Relaxed structures: amorphous Co60Ti19B14Si7

A learned potential made each cell by melting and quenching, and DFT then relaxed it at 0 K.

A cell of the glass, with its volume free (14 B, 60 Co, 7 Si and 19 Ti atoms), relaxed in r2SCAN:
100
Lattice="10.3138 0 0 0 10.3138 0 0 0 10.3138" pbc="T T T"
B 4.358 1.838 0.046
Co 6.837 6.612 0.042
B 1.347 3.18 0.112
Co 10.213 1.744 0.473
Co 0.462 6.513 0.545
Ti 8.691 8.486 0.775
Co 3.829 8.86 0.833
Ti 8.143 2.947 0.915
Co 6.17 4.611 1.007
Co 4.648 6.508 0.999
B 1.876 8.124 1.042
Co 1.595 10.103 1.02
Co 8.635 5.379 1.073
Ti 3.49 3.678 1.175
Co 6.377 8.634 1.541
Co 0.692 4.378 1.585
Co 8.022 0.556 1.69
Co 3.73 0.874 1.732
Co 5.812 2.404 1.703
Co 1.641 2.162 2.032
Co 2.443 6.394 2.035
Co 0.429 8.152 2.394
Ti 6.918 6.561 2.722
Ti 10.264 0.161 2.768
Co 2.638 8.973 2.893
Ti 5.862 0.338 2.967
B 7.476 2.086 3.019
Co 7.456 4.14 2.984
Co 4.863 4.922 3.045
Co 4.613 7.798 2.966
B 2.302 0.609 3.139
Ti 9.857 6.021 3.095
Ti 9.802 2.955 3.234
Co 8.239 8.776 3.202
Co 3.641 2.614 3.439
Ti 2.005 4.488 3.845
B 3.583 6.284 3.901
Co 5.735 2.803 4.186
Co 8.176 0.597 4.276
Co 1.743 7.218 4.284
Co 3.89 0.335 4.405
Co 6.163 8.976 4.516
Co 1.74 1.903 4.551
Ti 9.996 8.32 4.917
Co 1.601 9.707 4.942
Co 8.084 2.908 5.01
Co 5.341 6.623 5.001
Si 6.538 4.778 5.059
Co 8.825 5.301 5.06
Si 7.618 7.284 5.167
Co 3.73 8.406 5.186
Co 4.037 4.504 5.273
Si 10.182 0.818 5.4
Co 6.317 1.158 5.604
Co 0.013 3.266 5.632
B 3.023 6.329 5.589
Co 0.788 5.724 5.946
Co 4.027 2.24 5.954
Co 2.093 3.525 6.436
Si 4.679 10.17 6.519
Ti 7.992 9.576 6.563
B 4.292 6.877 6.739
Ti 2.219 0.803 6.833
Co 5.834 8.267 6.755
Co 8.696 1.562 6.856
Ti 1.824 8.001 6.929
Co 6.994 3.33 7
Co 9.127 7.307 6.992
Co 5.047 4.544 7.352
Ti 9.187 4.528 7.365
Ti 6.9 6.099 7.401
Co 0.153 9.84 7.41
B 5.314 2.427 7.454
Co 2.878 5.664 7.519
Co 6.564 0.683 7.925
B 1.191 4.538 7.95
Ti 0.335 2.266 8.275
Co 4.2 1.105 8.394
Co 0.678 6.385 8.414
Ti 3.155 3.214 8.52
B 9.149 8.625 8.505
Co 5.045 6.857 8.578
Co 4.714 9.162 8.655
Si 8.025 2.273 8.842
Co 7.133 8.463 8.85
Co 2.416 9.647 8.872
Co 8.849 0.134 9.278
Co 7.487 4.523 9.276
Si 8.872 6.504 9.253
B 0.638 0.266 9.448
Co 5.738 2.895 9.388
Ti 2.875 7.259 9.508
Co 10.062 4.268 9.642
Si 4.667 4.981 9.573
Co 0.454 8.561 9.733
Co 2.268 1.561 9.943
Co 2.13 4.988 9.879
B 3.786 0.199 10.123
B 5.416 8.091 10.167
Ti 6.172 0.289 10.29

A cell of the glass, with its volume free (14 B, 60 Co, 7 Si and 19 Ti atoms), relaxed in r2SCAN:
100
Lattice="10.3247 0 0 0 10.3247 0 0 0 10.3247" pbc="T T T"
Co 9.151 3.152 0.002
Ti 0.61 1.431 0.132
Co 5.746 5.126 0.377
Si 8.093 5.416 0.489
Co 4.056 8.959 0.53
Co 8.906 10 0.47
Co 5.227 0.843 0.848
Ti 2.21 7.088 0.785
Co 6.527 7.232 0.932
B 2.054 9.548 1.031
B 10.197 6.477 1.091
Co 2.753 2.619 1.285
Ti 6.938 3.1 1.649
Co 0.296 8.577 1.605
Co 9.103 1.555 1.838
B 7.571 8.704 1.798
Si 7.111 0.41 1.926
Si 4.421 4.206 1.885
Co 4.345 6.748 1.894
Co 0.604 2.983 2.106
B 4.616 2.168 2.221
Co 9.331 4.804 2.201
Co 3.368 0.458 2.339
Co 2.254 4.852 2.294
Co 8.685 7.129 2.252
Co 5.49 8.995 2.353
Co 1.026 0.449 2.456
Ti 6.647 5.688 2.879
Co 2.72 8.546 2.886
Co 0.69 6.548 2.99
Co 8.971 9.684 3.045
B 9.113 3.093 3.138
B 2.771 6.607 3.436
Co 5.353 0.885 3.621
Co 7.586 1.784 3.722
Co 5.586 3.379 3.728
Ti 2.921 2.807 3.793
Co 4.275 5.29 3.829
B 9.631 7.868 3.785
Co 7.303 8.071 3.942
B 4.08 9.622 4.047
Co 0.405 4.202 4.096
Co 0.836 9.071 4.22
B 2.225 5.115 4.33
Co 4.77 7.63 4.321
Co 8.848 6.058 4.437
B 5.811 9.321 4.383
Ti 9.811 1.273 4.472
Co 7.935 3.923 4.524
Co 2.507 0.43 4.764
Co 7.362 0.012 5.172
Co 6.441 5.941 5.221
Co 6.032 2.22 5.543
Co 3.116 6.444 5.544
Ti 0.72 6.646 5.466
Co 9.083 8.707 5.527
Si 1.354 2.265 5.805
Ti 4.43 4.35 5.992
Ti 2.918 8.632 6.088
Ti 4.948 0.17 6.159
Co 1.902 4.389 6.22
Co 3.526 2.132 6.31
Ti 9.723 3.987 6.292
Co 6.71 8.212 6.283
Co 0.547 10.147 6.389
B 8.874 0.292 6.573
Co 7.981 2.06 6.705
B 10.011 1.711 6.839
Co 8.672 6.608 6.805
Si 5 6.753 6.852
Ti 7.087 4.402 6.954
Co 0.844 8.127 7.457
Co 6.976 0.001 7.686
Co 0.455 5.725 7.662
Co 5.521 2.523 7.761
Ti 2.111 0.865 7.923
Si 3.094 3.593 8.067
Ti 2.728 6.251 8.059
Co 4.884 8.711 8.067
Ti 8.872 8.833 8.096
B 8.798 3.023 8.3
Co 0.663 3.053 8.292
Co 5.007 4.89 8.442
Co 9.418 0.951 8.556
Co 8.954 5.015 8.689
Ti 6.897 6.632 8.743
Si 4.772 0.56 8.851
Co 2.679 8.7 8.952
Co 6.983 3.824 9.33
Co 0.401 7.039 9.53
Ti 7.235 1.532 9.587
B 2.364 2.62 9.663
Co 4.555 6.982 9.7
Co 0.643 9.446 9.681
Co 4.631 2.832 9.999
Ti 6.503 9.239 10.018
Co 2.911 0.648 10.189
Ti 0.891 4.563 10.305
Co 3.327 4.88 10.285
Co 8.705 7.757 10.309

A cell of the glass, with its volume free (14 B, 60 Co, 7 Si and 19 Ti atoms), relaxed in r2SCAN:
100
Lattice="10.3284 0 0 0 10.3284 0 0 0 10.3284" pbc="T T T"
Co 6.04 7.274 0.339
Co 0.577 4.784 0.441
Co 10.244 8.604 0.375
B 5.816 2.418 0.64
Si 8.623 0.633 0.743
B 3.906 7.199 0.742
Co 4.035 9.233 0.672
Co 3.976 1.295 0.803
Co 10.153 2.333 0.773
Co 4.091 3.623 0.814
Co 8.975 6.325 0.834
Co 1.855 0.349 1.115
B 0.527 6.722 1.125
Co 7.697 2.802 1.418
B 9.246 4.168 1.487
Co 6.215 0.695 1.591
Co 1.915 8.348 1.632
Co 1.87 3.256 1.816
Co 5.01 5.634 1.837
Ti 2.519 5.721 1.86
Ti 8.015 8.563 1.874
B 5.603 8.884 1.882
Co 10.045 10.108 2.379
Ti 7.494 5.348 2.522
Co 5.689 3.371 2.593
B 8.035 0.431 2.684
Co 3.861 7.797 2.706
Co 10.273 5.075 2.896
Co 0.046 7.523 2.894
Co 4.161 10.176 2.916
Co 3.597 2.099 2.996
B 3.821 4.133 2.976
Co 1.224 1.443 3.087
Ti 9.454 2.532 3.146
Co 6.183 7.395 3.181
Co 6.55 9.739 3.601
Co 7.153 1.896 3.662
Ti 1.738 9.511 3.932
B 9.175 6.248 4.097
Si 2.044 6.891 4.071
Ti 1.754 3.987 4.202
Co 8.624 8.191 4.285
Ti 4.474 5.949 4.364
Ti 8.912 0.218 4.806
Co 4.465 8.713 4.816
Co 7.248 6.156 4.852
Ti 5.31 1.022 4.989
Co 2.656 1.254 5.009
Ti 6.372 3.908 5.04
Co 4.126 3.383 5.083
Co 0.412 1.921 5.276
Ti 9.139 4.323 5.404
Co 0.476 5.917 5.413
Co 0.539 8.311 5.515
Co 8.03 2.297 5.721
Ti 6.707 8.557 5.768
B 2.535 2.854 6.239
Co 2.744 7.304 6.192
Co 2.635 4.912 6.303
Si 8.859 6.923 6.38
Ti 3.073 9.702 6.544
Si 0.544 10.28 6.519
Co 0.707 3.682 6.72
Co 4.991 7.275 6.813
Co 8.903 9.143 6.875
Co 4.084 1.57 6.977
Co 7.105 5.442 7.089
Co 4.854 5.019 7.163
Co 5.978 2.913 7.297
Ti 7.189 0.627 7.377
Co 9.471 1.487 7.447
Co 1.717 1.56 7.52
Si 1.043 6.724 7.509
Co 5.193 9.806 7.46
Si 8.13 3.452 7.79
Co 9.636 5.252 7.798
B 3.19 6.08 7.834
Co 1.493 8.853 8.139
Co 6.908 8.056 8.218
Ti 3.548 3.428 8.345
B 5.777 6.384 8.572
Co 1.678 4.883 8.653
Co 9.576 7.628 8.684
Ti 3.963 8.099 8.848
Si 0.125 3.114 8.861
Co 3.205 0.322 9.053
Co 5.207 1.586 9.153
Co 7.818 6.069 9.155
Co 8.52 9.764 9.191
Ti 0.404 0.44 9.363
Co 7.577 1.918 9.494
Ti 6.139 4.317 9.717
Co 3.986 5.712 9.66
Co 1.746 6.987 9.854
Ti 6.28 9.682 9.891
Co 2.046 2.421 9.951
Co 8.673 4.133 9.957
B 8.025 7.894 9.995
B 2.075 9.121 10.005
B 2.519 4.413 10.323

A cell of the glass, with its volume free (14 B, 60 Co, 7 Si and 19 Ti atoms), relaxed in r2SCAN:
100
Lattice="10.3367 0 0 0 10.3367 0 0 0 10.3367" pbc="T T T"
Co 8.707 7.36 0.083
Co 3.509 1.534 0.353
Co 1.752 9.692 0.365
Si 5.895 1.138 0.502
Co 7.495 9.379 0.456
Co 5.985 5.348 0.918
Co 2.691 7.567 1.035
Co 9.254 3.135 1.095
Si 5.183 7.56 1.12
B 2.457 5.313 1.198
B 2.036 0.941 1.45
Ti 1.303 3.279 1.461
Co 0.105 0.869 1.606
Co 0.443 5.959 1.565
Co 3.793 9.93 1.726
Co 6.741 3.018 1.765
Ti 4.142 3.51 1.908
Ti 8.225 5.551 1.886
Ti 10.091 8.662 2.122
Co 6.016 9.415 2.077
Co 4.043 5.914 2.229
Ti 8.002 0.854 2.479
Co 5.168 1.212 2.765
B 9.916 2.372 2.846
Co 7.966 8.311 2.837
Co 1.847 9.687 2.919
B 8.356 3.322 2.998
Co 2.796 1.632 3.11
Co 5.984 6.952 3.208
Co 1.805 7.205 3.176
Co 3.933 8.193 3.241
Co 10.183 4.365 3.317
Co 2.175 4.793 3.303
Si 5.921 4.647 3.41
Co 9.799 6.614 3.749
B 7.821 6.693 3.915
Co 0.091 0.678 4.002
B 8.935 9.498 3.989
B 3.71 10.019 4.056
Co 7.99 4.793 4.405
Ti 6.66 2.332 4.495
Si 3.927 5.888 4.466
Ti 6.316 9.566 4.485
Co 9.191 2.57 4.657
Ti 1.402 2.892 4.708
B 2.58 8.676 4.726
Co 0.434 8.825 4.714
Co 4.409 1.271 4.951
Co 4.251 3.588 4.963
Co 2.084 0.306 5.346
Ti 1.255 6.578 5.362
Co 4.598 7.928 5.429
Co 8.523 0.35 5.483
Co 6.592 6.643 5.47
Ti 8.722 7.782 5.727
Co 2.401 4.644 6.032
Ti 9.534 4.718 6.295
Ti 6.394 4.406 6.36
Co 6.439 0.909 6.574
B 4.997 2.329 6.565
Co 8.206 2.655 6.633
Co 0.255 1.885 6.695
Co 2.851 2.104 6.719
Co 4.43 5.781 6.691
Co 2.12 8.469 6.687
Ti 4.275 9.992 6.691
Co 6.607 8.68 6.923
Ti 0.107 9.876 6.957
B 6.088 6.726 7.429
Si 2.31 6.253 7.643
Co 4.173 3.756 7.815
Co 8.056 6.372 7.818
Co 4.404 7.818 7.812
Co 8.576 0.717 7.949
Ti 1.414 3.775 8.017
Co 0.045 7.446 8.029
B 8.012 4.321 8.075
Co 2.391 0.313 8.2
Co 6.73 2.523 8.385
Si 8.341 8.621 8.416
Co 4.714 1.364 8.471
Co 9.372 2.966 8.675
Co 6.11 5.103 8.681
Co 6.541 10.231 8.787
B 2.98 2.232 8.866
B 1.067 9.335 8.865
Co 2.519 8.051 8.99
Co 6.327 7.526 9.388
Ti 0.639 1.389 9.565
Ti 9.736 5.164 9.604
Co 1.609 5.799 9.71
Ti 4.059 5.846 9.717
Ti 4.354 9.416 9.791
B 7.486 5.893 9.945
Co 9.695 9.694 9.862
Co 5.135 3.298 10.033
Co 2.768 3.788 10.067
Co 7.542 3.869 10.091
Co 8.21 1.353 10.238
Si 0.602 7.699 10.28
